Relaxed structures from a DFT study of one Cr atom on free-standing graphene with a six-atom hole (one ring) whose 6 rim atoms each carry one F

They can include metastable forms and reference structures, such as a clean host or a free molecule. Learned potentials proposed many of the starting structures, and made any amorphous part.

A slab (C66CrF6), relaxed in r2SCAN+rVV10:
73
Lattice="14.7285 0 0 -7.3642 12.7552 0 0 0 14" pbc="T T F"
F 4.823 11.153 5.469
F 7.568 11.853 5.544
F 1.537 0.934 6.829
F 13.323 0.943 6.768
C 4.924 11.237 6.917
Cr 6.89 11.783 7.165
C 12.187 1.494 7.303
C 3.701 12.025 7.306
C 11.048 0.686 7.403
C 4.893 9.83 7.393
C 2.565 1.48 7.49
C 3.68 9.165 7.524
C 2.459 9.896 7.487
C 2.485 11.328 7.466
C 12.266 2.832 7.635
C 0.003 7.082 7.641
C -1.226 7.786 7.625
C 1.229 7.779 7.623
C -1.219 9.202 7.618
C 1.237 9.2 7.561
C 6.118 9.155 7.589
C 0.005 9.907 7.585
C 7.32 9.899 7.601
C 0.018 11.326 7.621
C 1.249 12.032 7.602
C 3.705 0.711 7.716
C 8.608 0.689 7.697
C 9.829 1.401 7.652
C -1.22 3.545 7.744
C -1.223 4.96 7.667
C 1.227 4.955 7.721
C -2.457 5.664 7.68
C 0.002 5.663 7.679
C -2.457 7.079 7.658
C 2.453 7.06 7.695
C -3.687 7.785 7.7
C 3.678 7.756 7.693
C -3.683 9.204 7.69
C -2.452 9.91 7.653
C -2.436 11.322 7.665
C -3.662 12.034 7.737
C -1.207 12.034 7.686
C 6.157 0.692 7.811
C 7.38 1.398 7.817
C 2.477 2.833 7.784
C 9.826 2.816 7.761
C 1.231 3.542 7.809
C 11.039 3.538 7.758
C 11.045 4.956 7.776
C 2.458 5.651 7.762
C 9.818 5.664 7.826
C 4.902 7.051 7.792
C 7.36 7.066 7.844
C 9.812 7.083 7.791
C 6.126 7.75 7.769
C 8.578 7.793 7.812
C 8.544 9.22 7.767
C -4.915 9.908 7.794
C 4.93 1.408 7.858
C 4.926 2.821 7.91
C 7.377 2.816 7.88
C 3.699 3.53 7.914
C 6.152 3.526 7.924
C 8.599 3.527 7.856
C 3.685 4.945 7.888
C 6.144 4.94 7.926
C 8.596 4.943 7.881
C 4.909 5.642 7.893
C 7.369 5.649 7.9
C -4.809 11.283 7.926
C -0.001 2.922 7.987
F -5.915 11.956 8.379
F -0.011 1.686 8.531

A slab (C66CrF6, net moment 2 μB), relaxed in r2SCAN+rVV10:
73
Lattice="14.7285 0 0 -7.3642 12.7552 0 0 0 14" pbc="T T F"
F 1.647 0.953 5.541
F 13.199 0.856 5.801
F 7.339 11.004 5.802
C 12.154 1.455 6.375
C 7.335 9.8 6.376
C -2.486 7.07 6.52
C -0.029 7.078 6.496
C -1.255 7.781 6.481
C 1.197 7.782 6.5
C -1.25 9.194 6.497
C 1.195 9.195 6.492
C 3.646 9.195 6.537
C -0.028 9.904 6.5
C 2.422 9.904 6.515
C 2.421 11.318 6.537
C 11.007 0.702 6.609
C 2.425 1.402 6.61
C 12.226 2.825 6.607
C -1.257 4.958 6.551
C 1.196 4.964 6.635
C -2.49 5.657 6.565
C -0.03 5.662 6.55
C 2.43 5.661 6.647
C 2.429 7.073 6.56
C -3.712 7.773 6.566
C 3.654 7.777 6.584
C -3.701 9.19 6.551
C 6.11 9.183 6.611
C 8.558 9.178 6.609
C -2.478 9.901 6.55
C 4.87 9.901 6.638
C -2.469 11.312 6.634
C -0.025 11.325 6.56
C -1.248 12.032 6.646
C 1.196 12.034 6.584
C 3.644 12.024 6.637
C 8.56 0.691 6.716
C 9.784 1.408 6.73
C -1.261 3.542 6.656
C 11.006 3.532 6.722
C 11.015 4.95 6.694
C 9.79 5.654 6.743
C 4.877 7.07 6.717
C 9.793 7.066 6.695
C 6.11 7.772 6.732
C 8.56 7.768 6.724
C -4.929 9.895 6.657
C 3.668 0.691 6.826
C 6.115 0.689 6.768
C 4.888 1.401 6.826
C 7.338 1.4 6.779
C 2.431 2.834 6.828
C 4.885 2.822 6.821
C 7.335 2.821 6.817
C 9.784 2.822 6.757
C 3.656 3.536 6.827
C 6.107 3.528 6.824
C 8.555 3.53 6.8
C 1.198 3.555 6.792
C 6.109 4.945 6.818
C 8.56 4.944 6.798
C 3.654 4.954 6.769
C 7.334 5.647 6.8
C 4.88 5.658 6.78
C 7.334 7.064 6.758
C -3.688 12.018 6.791
C -0.045 2.943 6.91
C -4.84 11.248 6.91
C 4.793 11.272 6.863
F 5.84 11.877 7.444
F -0.064 1.686 7.479
F -5.937 11.859 7.478
Cr 1.883 1.092 8.459

A slab (C66CrF6, net moment 2 μB), relaxed in r2SCAN+rVV10:
73
Lattice="14.7285 0 0 -7.3642 12.7552 0 0 0 14" pbc="T T F"
F 13.047 0.972 5.54
F 1.5 0.872 5.814
F 7.361 11.019 5.81
C 2.544 1.471 6.391
C 7.362 9.816 6.387
C -0.003 7.095 6.515
C 2.454 7.086 6.536
C -1.229 7.798 6.521
C 1.223 7.797 6.498
C -1.227 9.211 6.514
C 1.218 9.21 6.513
C -2.455 9.92 6.538
C -0.005 9.92 6.519
C 3.691 0.718 6.629
C 12.271 1.418 6.612
C 2.47 2.841 6.623
C -1.228 4.98 6.65
C 1.225 4.974 6.566
C -0.002 5.678 6.567
C 2.458 5.673 6.581
C -2.461 7.09 6.58
C -3.686 7.793 6.606
C 3.68 7.789 6.578
C -3.678 9.212 6.56
C 3.669 9.206 6.561
C 6.138 9.194 6.618
C 8.587 9.199 6.627
C 2.446 9.917 6.562
C -2.453 11.334 6.56
C -0.007 11.341 6.578
C 2.437 11.328 6.645
C -1.228 12.05 6.605
C 6.137 0.707 6.735
C 4.912 1.424 6.749
C 3.691 3.548 6.739
C 1.229 3.558 6.67
C 3.682 4.967 6.71
C -2.462 5.678 6.663
C 4.903 7.083 6.707
C 9.82 7.086 6.735
C 6.136 7.784 6.736
C 8.586 7.788 6.748
C -4.902 9.918 6.658
C 4.897 9.911 6.664
C -3.676 12.041 6.658
C 1.216 12.048 6.659
C 8.581 0.706 6.78
C 11.029 0.708 6.833
C 7.358 1.416 6.794
C 9.808 1.418 6.834
C 4.913 2.838 6.774
C 7.361 2.837 6.831
C 9.812 2.838 6.829
C 12.265 2.85 6.836
C 6.141 3.547 6.816
C 8.589 3.544 6.836
C -1.23 3.571 6.803
C 11.04 3.551 6.836
C 6.136 4.96 6.813
C 8.587 4.961 6.832
C 11.043 4.97 6.783
C 4.906 5.67 6.757
C 7.363 5.663 6.815
C 9.816 5.674 6.795
C 7.362 7.081 6.773
C 3.656 12.034 6.798
C 0.013 2.959 6.921
C -4.826 11.289 6.883
C 4.808 11.264 6.916
F 0.031 1.701 7.487
F -5.875 11.894 7.46
F 5.906 11.876 7.482
Cr 12.806 1.107 8.46

A slab (C66CrF6), relaxed in r2SCAN+rVV10:
73
Lattice="14.7285 0 0 -7.3642 12.7552 0 0 0 14" pbc="T T F"
F 6.078 10.22 5.006
F 7.539 12.374 5.753
Cr 6.514 11.155 6.397
F 1.492 1.007 7.24
F 13.327 0.889 7.296
C 4.87 11.267 7.451
C 7.325 9.839 7.579
C 3.701 12.032 7.614
C 11.035 0.719 7.695
C 12.196 1.487 7.682
C 4.869 9.885 7.697
C -3.688 9.213 7.842
C 6.122 9.155 7.767
C 8.555 9.213 7.815
C 2.444 9.919 7.848
C 2.461 11.336 7.795
C 9.816 1.418 7.912
C 2.538 1.514 7.872
C -2.466 7.088 7.914
C -3.693 7.793 7.892
C -1.235 7.803 7.911
C -1.235 9.216 7.887
C 1.213 9.214 7.906
C 3.656 9.191 7.863
C -4.918 9.915 7.87
C -2.465 9.926 7.87
C -0.01 9.922 7.891
C -2.464 11.341 7.906
C -0.003 11.344 7.908
C 1.229 12.048 7.891
C 3.681 0.73 8.038
C 8.588 0.707 7.96
C 9.816 2.831 8.024
C 12.262 2.841 7.995
C 11.034 3.547 8.045
C -1.229 4.971 8.018
C 11.039 4.969 8.047
C -2.464 5.675 7.974
C -0.008 5.682 8.039
C -0.01 7.099 7.975
C 2.443 7.085 8.047
C 7.355 7.079 8.048
C 9.809 7.09 7.989
C 1.215 7.801 7.972
C 3.667 7.782 8.016
C 6.121 7.766 7.996
C 8.572 7.797 7.973
C -3.695 12.049 7.978
C -1.23 12.052 7.957
C 6.138 0.708 8.091
C 7.365 1.413 8.085
C 8.588 3.542 8.113
C -1.228 3.558 8.133
C 1.217 4.979 8.108
C 8.587 4.958 8.126
C 2.451 5.677 8.132
C 7.362 5.662 8.145
C 9.813 5.675 8.063
C 4.892 7.073 8.091
C -4.86 11.288 8.084
C 4.91 1.425 8.171
C 4.914 2.839 8.243
C 7.366 2.835 8.15
C 2.469 2.863 8.194
C 6.143 3.545 8.222
C 1.221 3.572 8.225
C 3.678 4.972 8.249
C 6.138 4.959 8.215
C 4.902 5.669 8.213
C 3.693 3.555 8.286
C -0.007 2.946 8.419
F -5.975 11.872 8.536
F -0.011 1.741 8.994

A slab (C66CrF6), relaxed in r2SCAN+rVV10:
73
Lattice="14.7285 0 0 -7.3642 12.7552 0 0 0 14" pbc="T T F"
F -6.702 12.684 5.146
F 5.83 11.925 5.847
C 6.186 9.189 6.426
C 7.433 9.843 6.361
C 4.794 11.264 6.41
C 8.625 9.123 6.496
C 4.913 9.883 6.499
C 7.381 7.04 6.631
C 8.62 7.723 6.594
C 6.162 7.766 6.578
C -4.861 9.848 6.643
Cr 7.93 11.731 6.616
C 9.85 7.026 6.723
C 4.931 7.061 6.73
C -3.646 9.151 6.732
C 3.696 9.181 6.716
C 7.377 5.627 6.773
C 9.84 5.624 6.847
C -3.652 7.733 6.752
C 3.701 7.764 6.777
C -2.441 9.885 6.824
C 2.471 9.893 6.809
C -4.903 11.24 6.765
C 3.683 12.021 6.762
C 8.593 0.679 6.928
C 7.366 1.384 6.941
C 7.37 2.805 6.927
C 6.147 3.514 6.943
C 8.597 3.513 6.926
C 6.152 4.927 6.861
C 8.602 4.921 6.85
C 4.928 5.65 6.869
C -2.43 7.039 6.857
C 0.019 7.064 6.947
C 2.476 7.061 6.892
C -1.205 7.764 6.878
C 1.244 7.771 6.895
C -1.208 9.179 6.857
C 1.241 9.184 6.862
C 0.013 9.89 6.884
C -2.468 11.302 6.888
C 0.001 11.31 6.915
C 2.459 11.307 6.859
C -3.724 11.991 6.921
C -1.232 12.014 6.931
C 1.228 12.019 6.924
C 6.139 0.675 6.962
C 11.057 0.696 6.967
C 4.911 1.389 7.04
C 9.824 1.395 6.967
C 9.829 2.807 7.01
C 11.061 4.93 6.995
C 3.707 4.952 7.037
C -2.436 5.632 6.98
C 2.477 5.652 7.018
C 3.679 0.679 7.09
C 4.917 2.808 7.055
C 11.05 3.521 7.122
C 0.018 5.654 7.096
C 3.708 3.537 7.174
C -1.206 4.942 7.155
C 1.244 4.955 7.178
C 12.2 1.441 7.27
C 2.552 1.46 7.319
F 1.37 0.826 7.443
C 2.49 2.846 7.409
C 12.263 2.829 7.367
F 13.331 0.785 7.486
C -1.22 3.565 7.503
C 1.247 3.58 7.524
C 0.011 3.043 7.934
F 7.36 11.694 8.275
F 0.012 2.082 8.854

A slab (C66CrF6), relaxed in r2SCAN+rVV10:
73
Lattice="14.7285 0 0 -7.3642 12.7552 0 0 0 14" pbc="T T F"
F 7.321 11.837 5.339
F 1.494 0.89 6.171
F 13.299 0.893 6.273
C 2.541 1.465 6.763
C 12.176 1.471 6.764
C 1.205 9.186 6.845
C 2.436 9.889 6.845
C 4.906 11.247 6.829
C 2.462 11.304 6.845
C 3.714 11.991 6.807
C 11.04 0.683 6.854
C -1.242 4.955 6.943
C 1.209 4.953 6.916
C 2.443 5.646 6.946
C -0.018 5.658 6.906
C -2.479 7.07 6.949
C -0.021 7.074 6.875
C 2.433 7.053 6.909
C -1.248 7.779 6.89
C 1.205 7.773 6.86
C -1.244 9.191 6.888
C 3.645 9.161 6.898
C -2.473 9.9 6.948
C -0.017 9.896 6.857
C 4.861 9.857 6.926
C -2.454 11.313 6.947
C -0.002 11.316 6.896
C 1.23 12.019 6.909
C 3.687 0.704 6.986
C 8.589 0.678 7.012
C 9.817 1.391 7.016
C 2.462 2.829 7.006
C 12.252 2.83 7.019
C 1.219 3.548 7.029
C -2.478 5.658 6.975
C 3.655 7.748 6.956
C -3.706 7.776 7.025
C -3.701 9.194 7.028
Cr 6.81 11.741 7.03
C -3.676 12.025 7.037
C -1.225 12.026 6.95
C 6.139 0.683 7.063
C 4.912 1.402 7.097
C 7.364 1.388 7.087
C 4.909 2.814 7.124
C 7.361 2.81 7.141
C 9.812 2.808 7.095
C -1.234 3.546 7.065
C 3.684 3.524 7.11
C 8.582 3.519 7.146
C 11.025 3.531 7.1
C 3.667 4.939 7.072
C 11.028 4.952 7.091
C 4.891 5.635 7.107
C 9.802 5.656 7.139
C 4.88 7.041 7.056
C 9.797 7.073 7.124
C 6.109 7.74 7.115
C 6.1 9.142 7.082
C 6.137 3.52 7.151
C 6.128 4.931 7.16
C 8.579 4.934 7.174
C 7.353 5.639 7.178
C 7.345 7.056 7.175
C 8.563 7.784 7.184
C 8.536 9.208 7.227
C -4.925 9.898 7.193
C 7.29 9.867 7.193
C 0 2.938 7.287
C -4.811 11.277 7.292
F -5.881 11.954 7.789
F 0.031 1.754 7.897
F 6.473 12.329 8.661

A slab (C66CrF6), relaxed in r2SCAN+rVV10:
73
Lattice="14.7285 0 0 -7.3642 12.7552 0 0 0 14" pbc="T T F"
F 1.801 1.047 5.15
F 6.45 12.219 5.723
C 2.63 1.531 6.072
C 3.696 0.727 6.508
F 0.028 1.601 6.548
C 2.476 2.87 6.479
F -5.987 11.942 6.53
C 1.218 3.581 6.589
C -3.683 12.036 6.646
C -0.013 2.942 6.675
C -4.854 11.288 6.744
C 3.667 3.556 6.828
C 1.207 4.981 6.826
C 4.881 1.427 6.856
C 4.885 2.843 6.914
C -1.254 3.527 6.902
C -0.029 5.663 6.944
C -2.478 11.331 6.89
C 6.093 0.708 7.031
C -1.256 4.949 6.956
C 3.654 4.972 6.989
C -2.487 5.655 7.037
C 2.433 5.687 6.967
C -3.706 9.206 7.045
C -4.928 9.925 7.046
C -2.486 9.917 7.001
C -1.263 12.045 7.016
C 7.325 2.839 7.129
C 12.245 2.771 7.07
C 6.106 3.55 7.063
C 8.551 3.545 7.147
C 11.019 3.515 7.107
C 11.018 4.941 7.068
C 6.106 4.964 7.115
C 8.556 4.957 7.122
C 4.874 5.675 7.118
C 7.331 5.667 7.148
C 9.792 5.657 7.09
C -2.487 7.073 7.063
C -0.032 7.082 7.061
C 2.426 7.093 7.136
C 9.792 7.074 7.085
C -3.711 7.783 7.081
C -1.258 7.786 7.078
C 1.189 7.792 7.144
C -1.259 9.203 7.083
C 7.309 1.416 7.15
C 12.185 1.374 7.225
C 9.779 2.83 7.174
C 4.87 7.088 7.232
C 7.33 7.087 7.202
C 8.56 7.784 7.153
C 1.183 9.203 7.233
C -0.041 9.911 7.158
C -0.052 11.335 7.162
C 8.522 0.705 7.251
C 9.747 1.419 7.265
C 3.647 7.802 7.277
C 6.1 7.792 7.295
C 8.567 9.201 7.251
C 1.158 12.044 7.281
C 10.958 0.715 7.35
C 3.642 9.221 7.427
C 2.404 9.913 7.373
C 2.377 11.328 7.407
Cr 6.193 12.733 7.38
C 6.1 9.197 7.51
C 3.587 12.032 7.5
C 7.355 9.785 7.602
C 4.863 9.953 7.578
C 4.807 11.36 7.637
F 7.407 11.013 8.164
F 14.33 0.545 8.85

A slab (C66CrF6, net moment 2 μB), relaxed in r2SCAN+rVV10:
73
Lattice="14.7285 0 0 -7.3642 12.7552 0 0 0 14" pbc="T T F"
Cr 0.001 -0.001 5.937
F 1.804 1.04 6.198
F 12.925 1.04 6.19
F 7.364 10.672 6.197
C 2.658 1.535 7.168
C 12.067 1.536 7.154
C 7.363 9.684 7.167
C 3.726 0.728 7.52
C 10.999 0.728 7.503
C -0.001 2.927 7.535
C 2.495 2.866 7.513
C 12.233 2.865 7.502
C -1.239 3.56 7.485
C 1.237 3.561 7.493
C 6.129 9.161 7.514
C 8.596 9.163 7.519
C -4.903 9.904 7.502
C 4.898 9.902 7.495
C -4.831 11.292 7.548
C 4.828 11.292 7.536
C -3.664 12.048 7.502
C 3.661 12.048 7.488
C -1.231 4.976 7.562
C 1.231 4.976 7.567
C -0.001 5.676 7.575
C -0.001 7.092 7.613
C -1.227 7.796 7.621
C 1.224 7.796 7.622
C -3.672 9.201 7.573
C -1.223 9.209 7.616
C 1.221 9.209 7.615
C 3.67 9.201 7.569
C -2.45 9.917 7.581
C -0.001 9.919 7.622
C 2.447 9.917 7.577
C -2.44 11.334 7.574
C 2.438 11.333 7.565
C -2.459 5.675 7.695
C 2.456 5.675 7.702
C -2.454 7.087 7.675
C 2.453 7.087 7.677
C -3.68 7.791 7.702
C 3.677 7.79 7.702
C -0.001 11.336 7.677
C -1.223 12.046 7.703
C 1.22 12.047 7.697
C 4.923 1.424 7.841
C 9.802 1.423 7.828
F -0.002 1.587 7.796
C 3.692 3.554 7.839
C 11.033 3.554 7.827
C 6.132 7.78 7.839
C 8.592 7.779 7.84
F -5.992 11.962 7.805
F 5.988 11.962 7.797
C 6.142 0.702 7.873
C 8.585 0.702 7.866
C 4.914 2.838 7.935
C 9.812 2.838 7.924
C 3.678 4.97 7.874
C 11.048 4.968 7.864
C 4.899 7.085 7.875
C 7.363 7.08 7.934
C 9.827 7.084 7.871
C 7.362 1.411 7.971
C 4.902 5.673 7.977
C 9.823 5.673 7.97
C 7.363 2.832 8.059
C 6.137 3.545 8.056
C 8.588 3.544 8.05
C 6.133 4.962 8.063
C 8.593 4.962 8.059
C 7.362 5.667 8.056

A slab (C66CrF6), relaxed in r2SCAN+rVV10:
73
Lattice="14.7285 0 0 -7.3642 12.7552 0 0 0 14" pbc="T T F"
F 7.388 11.839 5.345
F 13.217 0.887 6.147
F 1.422 0.889 6.253
C 2.541 1.47 6.748
C 12.173 1.465 6.74
C 3.677 0.683 6.845
C -1.218 7.773 6.847
C -1.217 9.186 6.836
C -2.449 9.889 6.841
C 0.004 9.896 6.848
C -4.917 11.247 6.834
C -2.474 11.304 6.841
C -3.727 11.992 6.805
C -1.223 4.953 6.891
C 1.229 4.955 6.92
C -2.456 5.646 6.925
C 0.005 5.659 6.883
C -2.446 7.054 6.895
C 0.008 7.074 6.857
C 2.466 7.071 6.934
C -3.668 7.748 6.95
C 1.235 7.779 6.875
C -3.658 9.161 6.898
C 1.231 9.191 6.877
C -4.874 9.858 6.931
C 2.46 9.9 6.938
C -0.011 11.317 6.888
C 2.441 11.313 6.936
C -1.243 12.02 6.903
C 1.212 12.026 6.939
C 6.127 0.678 7.004
C 11.028 0.704 6.969
C 4.899 1.391 7.007
C 2.464 2.83 6.999
C 12.253 2.829 6.98
C -1.232 3.548 7
C 1.222 3.546 7.039
C 2.465 5.658 6.957
C 9.836 7.041 7.049
C 3.692 7.776 7.015
C 3.688 9.194 7.019
Cr 7.908 11.739 7.03
C 3.662 12.025 7.023
C 8.576 0.683 7.051
C 7.351 1.388 7.077
C 9.803 1.403 7.082
C 4.904 2.808 7.084
C 7.354 2.81 7.131
C 9.807 2.814 7.108
C 3.69 3.531 7.085
C 6.133 3.519 7.136
C 8.578 3.52 7.138
C 11.031 3.524 7.089
C 8.588 4.931 7.149
C 11.048 4.939 7.054
C 3.687 4.952 7.076
C 9.825 5.635 7.095
C 4.913 5.656 7.128
C 4.919 7.073 7.115
C 8.607 7.74 7.113
C 8.616 9.141 7.087
C 6.136 4.934 7.164
C 7.363 5.638 7.17
C 7.37 7.056 7.171
C 6.152 7.783 7.18
C 6.179 9.208 7.226
C 4.912 9.899 7.186
C 7.425 9.865 7.198
C -0.013 2.938 7.258
C 4.798 11.277 7.28
F 5.865 11.958 7.777
F -0.045 1.754 7.866
F -6.508 12.346 8.655

A slab (C66F6), relaxed in r2SCAN+rVV10:
72
Lattice="14.7285 0 0 -7.3642 12.7552 0 0 0 14" pbc="T T F"
F 1.477 0.855 6.178
F 13.194 0.853 6.184
F 7.333 11.002 6.184
C 2.516 1.455 6.759
C 12.155 1.453 6.765
C -0.029 7.077 6.824
C -1.255 7.781 6.822
C 1.197 7.781 6.824
C -1.251 9.194 6.825
C 1.194 9.194 6.827
C 7.334 9.802 6.766
C -0.029 9.904 6.824
C -1.254 4.953 6.897
C 1.197 4.954 6.896
C -2.489 5.657 6.933
C -0.029 5.659 6.863
C 2.431 5.657 6.933
C -2.487 7.07 6.879
C 2.429 7.07 6.882
C -3.712 7.774 6.934
C 3.654 7.774 6.938
C -3.703 9.195 6.897
C 3.645 9.194 6.903
C -2.48 9.904 6.863
C 2.422 9.903 6.869
C -2.478 11.318 6.896
C -0.029 11.326 6.881
C 2.42 11.317 6.903
C -1.251 12.035 6.933
C 1.194 12.035 6.937
C 3.665 0.703 6.992
C 11.006 0.702 6.999
C 2.44 2.825 6.992
C 12.232 2.825 6.995
C -1.254 3.542 7.011
C 1.197 3.543 7.009
C 6.109 9.182 7
C 8.561 9.183 6.997
C -4.926 9.9 7.012
C 4.867 9.9 7.018
C -3.699 12.024 7.009
C 3.642 12.023 7.018
C 6.113 0.69 7.08
C 8.558 0.69 7.083
C 4.887 1.408 7.112
C 7.335 1.399 7.137
C 9.784 1.408 7.118
C 4.885 2.822 7.148
C 3.661 3.531 7.113
C 11.01 3.53 7.115
C 3.653 4.951 7.081
C 11.018 4.951 7.081
C 4.878 5.656 7.138
C 9.793 5.656 7.137
C 4.875 7.069 7.084
C 9.796 7.069 7.081
C 6.11 7.772 7.119
C 8.561 7.772 7.116
C 7.336 2.821 7.196
C 9.786 2.822 7.151
C -0.028 2.922 7.239
C 6.113 3.531 7.193
C 8.558 3.531 7.194
C 6.11 4.945 7.196
C 8.561 4.944 7.196
C 7.335 5.649 7.195
C 7.335 7.067 7.152
C -4.85 11.273 7.239
C 4.792 11.271 7.247
F -0.028 1.72 7.815
F -5.891 11.874 7.815
F 5.834 11.873 7.822
